Relaxed point defects in AgAlSi3O8 (P-1)

Each is one defect in a periodic cell, named by the atoms that it adds and removes. Nearby atoms may have rearranged, and its site needn't be the most stable one. Unless it was free, the lattice is the bulk crystal's, which may come from another functional.

One Ag vacancy (Ag15Al16O128Si48, charge -1), relaxed in r2SCAN:
207
Lattice="2.6294 -14.7721 -0.1923 13.0459 7.4984 -0.0746 8.3539 -0.014 12.6754" pbc="T T T"
O 5.325 -12.605 0.042
O 11.104 -5.143 0.122
O 3.99 -5.217 0.172
O 9.85 2.214 0.179
O 13.737 -5.375 0.253
O 6.618 -5.454 0.374
O 12.475 1.987 0.387
O 5.312 1.935 0.469
O 8.047 -8.812 0.73
O 13.918 -1.378 0.737
O 6.758 -1.438 0.805
O 12.598 5.953 0.779
Al 9.746 -9.15 0.909
Si 6.579 -12.426 1.033
Si 6.58 -9.408 0.981
Al 2.578 -9.188 0.995
Si 12.435 -4.977 1.048
Si 12.454 -1.971 1
Al 8.452 -1.758 1.001
Si 5.272 -5.032 1.14
Si 5.29 -2.014 1.093
Al 1.25 -1.771 1.102
Si 11.137 5.418 1.086
Si 11.128 2.41 1.151
Ag 8.643 -6.214 1.519
Ag 14.487 1.244 1.536
O 6.649 -10.907 1.601
O 12.488 -3.462 1.638
Ag 7.292 1.161 1.628
O 5.347 -3.521 1.712
O 11.175 3.915 1.729
O 10.121 -10.597 1.797
O 3.228 -7.78 1.831
O 10.411 -7.771 1.763
O 16.043 -3.102 1.807
O 12.963 -8.423 1.93
O 8.825 -3.204 1.89
O 9.098 -0.371 1.862
O 14.66 4.238 1.89
O 5.779 -8.463 2.007
O 11.653 -1.017 2.019
O 1.976 -0.47 1.968
O 4.545 -1.067 2.148
O 6.376 -13.359 2.355
O 12.186 -5.915 2.371
O 5.037 -5.967 2.461
O 10.895 1.47 2.47
Si 4.602 -7.547 2.647
Si 11.794 -7.498 2.563
Si 10.477 -0.109 2.664
Si 3.32 -0.17 2.754
Si 10.027 -10.864 3.372
Si 15.899 -3.441 3.359
Si 8.72 -3.474 3.464
Si 14.573 3.979 3.463
O 15.457 -4.987 3.579
O 8.296 -5.054 3.657
O 14.166 2.391 3.665
O 6.972 2.329 3.76
O 8.863 -9.943 4.025
O 14.732 -2.489 4
O 11.682 -7.772 4.14
O 7.541 -2.561 4.105
O 13.392 4.87 4.128
O 11.408 -10.608 4.171
O 4.496 -7.825 4.22
O 17.271 -3.171 4.19
O 10.373 -0.379 4.239
O 15.144 -7.462 4.344
O 10.096 -3.213 4.269
O 3.245 -0.41 4.344
O 15.954 4.249 4.266
O 7.993 -7.503 4.406
O 13.86 -0.057 4.409
Ag 5.965 -12.247 4.476
Ag 11.911 -4.751 4.48
O 6.677 -0.123 4.51
Ag 4.687 -4.803 4.582
Ag 10.575 2.639 4.591
Si 15.23 -5.934 4.863
Al 12.062 -9.216 5.024
Si 8.047 -9.002 5.04
Si 15.221 -8.954 4.958
Si 8.057 -5.99 4.976
Al 17.925 -1.782 5.025
Si 13.927 -1.563 5.028
Si 13.927 1.454 4.98
Al 10.757 -1.827 5.122
Si 6.738 -1.624 5.136
Si 6.735 1.391 5.078
Al 16.623 5.626 5.133
O 13.758 -9.558 5.229
O 6.582 -9.591 5.29
O 12.458 -2.145 5.297
O 5.277 -2.223 5.404
O 8.016 -12.966 5.648
O 6.707 -5.569 5.735
O 13.884 -5.521 5.653
O 12.577 1.867 5.744
O 9.335 -5.801 5.948
O 16.51 -5.765 5.854
O 8.02 1.581 6.041
O 15.207 1.64 5.952
O 15.999 -8.886 6.383
O 8.804 -8.913 6.472
O 14.693 -1.479 6.458
O 7.514 -1.542 6.558
O 11.438 -9.153 6.661
O 17.325 -1.708 6.673
O 10.144 -1.77 6.762
O 16.003 5.671 6.773
O 18.746 -5.077 7.03
O 11.571 -5.13 7.113
O 17.442 2.309 7.118
O 10.266 2.247 7.196
Al 7.4 -12.904 7.285
Si 17.281 -8.685 7.342
Si 17.277 -5.672 7.273
Al 13.274 -5.46 7.283
Si 10.094 -8.735 7.432
Si 10.107 -5.72 7.372
Al 6.097 -5.508 7.375
Si 15.971 -1.294 7.429
Si 15.976 1.719 7.376
Al 11.967 1.921 7.384
Si 8.795 -1.351 7.527
Si 8.797 1.664 7.462
Ag 13.454 -9.922 7.824
Ag 19.324 -2.486 7.823
O 17.345 -7.171 7.912
Ag 12.149 -2.523 7.917
Ag 18.009 4.926 7.937
O 10.166 -7.221 8.001
O 16.037 0.218 8.004
O 8.07 -11.52 8.138
O 20.814 -6.853 8.099
O 13.923 -4.071 8.146
O 8.863 0.164 8.088
O 13.645 -6.905 8.176
O 6.752 -4.118 8.226
O 19.523 0.544 8.188
O 12.621 3.307 8.243
O 10.628 -12.16 8.287
O 16.474 -4.73 8.303
O 12.359 0.469 8.259
O 9.303 -4.781 8.399
O 15.175 2.659 8.404
O 9.863 -9.674 8.748
O 17.05 -9.621 8.665
O 15.73 -2.233 8.747
O 8.557 -2.284 8.846
Si 9.449 -11.26 8.947
Si 15.303 -3.813 8.946
Si 8.127 -3.86 9.039
Si 13.998 3.572 9.047
Si 20.727 -7.113 9.68
Si 13.539 -7.17 9.75
Si 12.253 0.216 9.839
Si 19.419 0.27 9.762
O 13.12 -8.749 9.942
O 18.999 -1.311 9.954
O 11.826 -1.361 10.05
O 17.66 6.078 10.062
O 19.551 -6.199 10.33
O 12.368 -6.25 10.393
O 18.241 1.184 10.402
O 9.351 -11.528 10.516
O 22.105 -6.853 10.467
O 15.199 -4.075 10.522
O 11.099 1.156 10.464
O 14.918 -6.909 10.552
O 8.011 -4.141 10.608
O 13.638 0.471 10.637
O 20.796 0.53 10.568
O 13.894 3.305 10.621
O 12.826 -11.196 10.693
O 18.687 -3.759 10.706
Ag 16.701 -8.454 10.792
O 11.521 -3.806 10.799
O 17.365 3.621 10.798
Ag 9.525 -8.526 10.884
Ag 15.403 -1.075 10.886
Ag 8.259 -1.061 11
Si 12.885 -12.71 11.311
Si 12.884 -9.688 11.264
Si 18.763 -2.248 11.275
Al 15.576 -5.524 11.408
Al 22.782 -5.477 11.356
Si 11.572 -5.306 11.424
Si 18.741 -5.257 11.351
Si 11.58 -2.292 11.377
Al 21.446 1.921 11.426
Si 17.434 2.123 11.43
Si 17.421 5.134 11.375
O 11.431 -13.321 11.483
Al 14.272 1.859 11.508
O 17.271 -5.853 11.583
O 10.103 -5.892 11.679
O 15.972 1.529 11.691
O 18.691 -9.233 11.937
O 11.538 -9.253 12.024
O 17.415 -1.824 12.037
O 10.235 -1.875 12.131
O 14.166 -9.488 12.23
O 20.041 -2.058 12.245
O 12.862 -2.106 12.348
O 18.683 5.312 12.356

One interstitial Al atom (Ag8Al9O64Si24, charge +3), loosely relaxed in r2SCAN:
105
Lattice="8.495 -7.3299 -0.1816 9.5263 3.8124 -6.4604 1.1736 -0.0702 12.7608" pbc="T T T"
Si 15.02 -1.095 -5.379
Al 10.816 1.807 -5.436
O 10.989 0.396 -4.421
O 6.876 2.707 -4.37
O 14.824 -2.114 -4.142
Si 14.229 -3.654 -3.923
Si 10.88 0.252 -2.82
O 10.311 -1.277 -2.506
O 14.115 -3.893 -2.344
O 9.724 1.217 -2.215
O 10.79 -3.792 -2.081
O 12.302 0.477 -2.085
O 5.294 0.559 -2.097
O 17.539 -3.664 -2.031
Ag 6.736 -1.247 -1.875
Ag 14.119 -1.073 -1.883
Si 10.469 -5.227 -1.42
Si 10.478 -2.369 -1.348
O 8.866 -5.391 -1.158
Al 5.826 1.987 -1.214
Si 9.017 2.185 -1.149
O 16.181 -1.774 -0.783
O 7.513 1.721 -0.777
O 9.102 -2.656 -0.419
O 4.526 -1.991 -0.393
O 11.603 -1.92 -0.312
O 13.304 -5.29 0.033
O 9.851 2.289 0.23
O 10.675 -4.956 0.267
O 7.048 -5.03 0.406
Al 8.829 -4.354 0.414
O 13.952 -1.504 0.714
O 6.822 -1.419 0.678
Al 15.652 -1.759 0.879
Si 5.315 -1.911 1.012
Al 8.464 -1.742 1.046
Si 12.197 -4.909 1.089
Si 12.472 -1.933 1.071
Si 11.178 2.452 1.155
Ag 7.457 1.342 1.569
O 5.348 -3.415 1.652
O 12.329 -3.432 1.701
O 16.095 -3.19 1.778
O 1.994 -0.615 1.848
O 9.277 -0.443 1.776
O 8.764 -3.33 1.899
Ag 8.447 -6.882 2.09
O 4.621 -0.921 2.053
O 11.844 -0.916 2.132
O 12.008 -5.913 2.34
O 10.9 1.525 2.48
Si 3.31 -0.215 2.705
Si 10.582 -0.072 2.68
Si 15.872 -3.47 3.338
Si 8.768 -3.496 3.562
O 8.382 -5.08 3.693
O 7.006 2.264 3.687
O 14.612 -2.607 3.878
O 7.585 -2.545 4.067
O 10.193 -3.153 4.2
O 10.4 -0.342 4.246
O 17.191 -3.156 4.259
O 3.188 -0.518 4.263
O 14.064 -0.08 4.341
Ag 11.96 -4.74 4.51
O 6.617 -0.154 4.494
Ag 10.389 2.412 4.637
Si 8.059 -5.972 5.045
Si 14.06 -1.569 4.979
Si 6.741 1.359 5.04
Al 10.858 -1.779 5.134
Si 6.705 -1.654 5.113
Al 3.543 -1.956 5.18
O 5.254 -2.308 5.309
O 12.58 -1.999 5.437
O 13.928 -5.472 5.645
O 12.593 1.669 5.689
O 9.286 -5.729 6.046
O 8.073 1.552 5.951
O 15.194 -1.55 6.18
O 7.487 -1.563 6.528
O 10.142 -1.789 6.725
O 2.961 -1.853 6.831
O 11.571 -4.994 7.1
O 10.3 2.236 7.157
Al 13.281 -5.314 7.272
Si 10.149 -5.664 7.42
Si 8.809 1.634 7.393
Si 8.789 -1.356 7.467
O 14.008 -3.898 8.043
Ag 4.929 -2.679 7.956
Ag 12.193 -2.368 7.955
O 8.862 0.156 8.04
O 6.793 -4.144 8.094
O 1.785 0.15 8.177
O 5.034 0.601 8.419
O 9.35 -4.802 8.538
O 8.556 -2.275 8.806
Si 8.106 -3.843 8.964
Si 5.069 0.148 9.935
O 4.703 -1.448 10.058
O 7.839 -4.047 10.545
O 3.864 0.825 10.852
Al 8.268 -5.495 11.354
Si 4.451 -2.388 11.375

One interstitial Al atom (Ag8Al9O64Si24, charge +2, atomic moments summing to 0.6 μB), loosely relaxed in r2SCAN:
105
Lattice="8.495 -7.3299 -0.1816 9.5263 3.8124 -6.4604 1.1736 -0.0702 12.7608" pbc="T T T"
Al 10.856 1.857 -5.485
Si 14.861 -1.147 -5.346
O 11.139 0.435 -4.533
O 6.842 2.686 -4.329
O 14.684 -2.145 -4.087
Si 14.169 -3.704 -3.881
Si 11.028 0.316 -2.937
O 10.599 -1.242 -2.668
O 9.839 1.284 -2.362
O 14.066 -3.961 -2.306
O 10.66 -3.73 -2.076
O 5.24 0.527 -2.081
O 12.406 0.589 -2.143
O 17.52 -3.644 -1.997
Ag 6.929 -1.144 -1.857
Ag 14.086 -1.045 -1.878
Si 10.578 -2.242 -1.403
Si 10.456 -5.143 -1.348
Al 5.881 1.916 -1.224
Si 9.063 2.142 -1.234
O 8.867 -5.367 -0.957
O 7.582 1.593 -0.939
O 16.008 -1.858 -0.752
O 9.233 -2.087 -0.554
O 11.889 -2.005 -0.481
O 4.356 -1.994 -0.29
O 9.881 2.194 0.148
O 13.586 -5.376 0.16
O 10.909 -5.004 0.243
O 6.827 -5.138 0.397
O 6.783 -1.58 0.576
Al 8.685 -5.002 0.864
Al 15.614 -1.712 0.942
Si 5.29 -1.976 1.025
Si 12.483 -1.931 1.039
Al 8.454 -1.797 0.955
O 13.937 -1.295 0.97
Si 12.362 -4.934 1.076
Si 11.154 2.399 1.128
Ag 7.239 1.181 1.576
O 5.256 -3.463 1.694
O 12.497 -3.441 1.653
O 8.734 -3.418 1.812
O 16.113 -3.158 1.777
O 2.187 -0.668 1.812
O 9.004 -0.457 1.908
O 11.527 -1.06 1.977
O 4.786 -0.92 2.13
Ag 8.675 -7.002 2.282
O 12.153 -5.907 2.359
O 10.837 1.452 2.423
Si 3.447 -0.205 2.714
Si 10.409 -0.114 2.652
Si 15.933 -3.428 3.34
Si 8.684 -3.46 3.506
O 7.043 2.323 3.717
O 8.194 -4.973 3.821
O 14.708 -2.529 3.891
O 7.546 -2.416 3.929
O 10.113 -3.146 4.15
O 17.272 -3.108 4.229
O 10.362 -0.341 4.234
O 3.258 -0.445 4.283
O 13.978 -0.066 4.356
Ag 11.895 -4.758 4.495
O 6.629 -0.073 4.528
Ag 10.395 2.467 4.594
Si 13.995 -1.57 4.963
Si 7.927 -5.949 5.101
Al 10.809 -1.796 5.08
Si 6.737 -1.591 5.078
Si 6.767 1.435 5.07
Al 3.599 -1.885 5.202
O 5.301 -2.244 5.35
O 12.518 -2.1 5.284
O 12.469 1.739 5.592
O 13.942 -5.419 5.663
O 8.104 1.619 5.977
O 9.117 -5.701 6.146
O 14.934 -1.55 6.299
O 7.578 -1.58 6.461
O 10.199 -1.773 6.716
O 2.982 -1.832 6.839
O 11.524 -5.101 7.024
O 10.325 2.224 7.243
Al 13.239 -5.36 7.267
Si 10.094 -5.707 7.442
Si 8.836 -1.353 7.45
Si 8.825 1.655 7.43
Ag 12.205 -2.403 7.899
Ag 4.993 -2.621 7.986
O 8.857 0.154 8.032
O 6.892 -4.12 8.051
O 13.943 -3.975 8.097
O 1.699 0.095 8.169
O 5.007 0.551 8.404
O 9.418 -4.813 8.618
O 8.618 -2.267 8.789
Si 8.165 -3.829 8.977
Si 5.007 0.17 9.946
O 4.647 -1.427 10.075
O 7.851 -4.016 10.547
O 3.802 0.931 10.792
Al 8.296 -5.438 11.387
Si 4.372 -2.368 11.38
